Relaxed crystal structures

AgHgI2 (P-1), relaxed in HSE06+D3:
{"group": "P-1", "cell": {"a": 4.54, "b": 7.318, "c": 8.546, "alpha": 89.93, "beta": 74.57, "gamma": 71.32}, "sites": [["Ag", "2i", 0.1717, 0.141, 0.0177], ["Hg", "2i", 0.3775, 0.8684, 0.5573], ["I", "2i", 0.0629, 0.6225, 0.6832], ["I", "2i", 0.2817, 0.771, 0.1623]]}

AgI (P-3m1), relaxed in HSE06+D3:
{"group": "P-3m1", "cell": {"a": 4.436, "c": 7.211}, "sites": [["Ag", "2d", "1/3", "2/3", 0.8868], ["I", "2d", "1/3", "2/3", 0.2851]]}

AgI (I4/mmm), relaxed in HSE06+D3:
{"group": "I4/mmm", "cell": {"a": 4.301, "c": 32.063}, "sites": [["Ag", "2a", 0, 0, 0], ["Ag", "8g", 0, 0.5, 0.1526], ["I", "2b", 0, 0, 0.5], ["I", "4e", 0, 0, 0.094], ["I", "4e", 0, 0, 0.2887]]}

AgI (C2/c), relaxed in HSE06+D3:
{"group": "C2/c", "cell": {"a": 32.544, "b": 4.337, "c": 8.596, "beta": 97.59}, "sites": [["Ag", "4a", 0, 0, 0], ["Ag", "8f", 0.1544, 0.0022, 0.3272], ["Ag", "8f", 0.1534, 0.4998, 0.0767], ["I", "4e", 0, 0.4154, 0.25], ["I", "8f", 0.0958, -0.0002, 0.0479], ["I", "8f", 0.212, 0.4977, 0.8559]]}

AgI (P4/nmm), relaxed in HSE06+D3:
{"group": "P4/nmm", "origin": 1, "cell": {"a": 4.299, "c": 18.742}, "sites": [["Ag", "2c", 0, 0.5, 0.0666], ["Ag", "4f", 0, 0, 0.3337], ["I", "2c", 0, 0.5, 0.9133], ["I", "2c", 0, 0.5, 0.2335], ["I", "2c", 0, 0.5, 0.5657]]}

Ag2HgI4 (P2/m), relaxed in HSE06+D3:
{"group": "P2/m", "cell": {"a": 7.466, "b": 4.412, "c": 14.47, "beta": 94.6}, "sites": [["Ag", "1a", 0, 0, 0], ["Ag", "1e", 0.5, 0.5, 0], ["Ag", "2n", 0.3059, 0.5, 0.2906], ["Hg", "2m", 0.8209, 0, 0.3001], ["I", "2m", 0.6923, 0, 0.1204], ["I", "2n", 0.1972, 0.5, 0.1066], ["I", "2m", 0.1588, 0, 0.3872], ["I", "2n", 0.6474, 0.5, 0.3885]]}

AgI (I4/mmm), relaxed in HSE06+D3:
{"group": "I4/mmm", "cell": {"a": 4.286, "c": 43.781}, "sites": [["Ag", "2a", 0, 0, 0], ["Ag", "4e", 0, 0, 0.4339], ["Ag", "8g", 0, 0.5, 0.1786], ["I", "2b", 0, 0, 0.5], ["I", "4e", 0, 0, 0.0693], ["I", "4e", 0, 0, 0.3646], ["I", "4e", 0, 0, 0.2218]]}
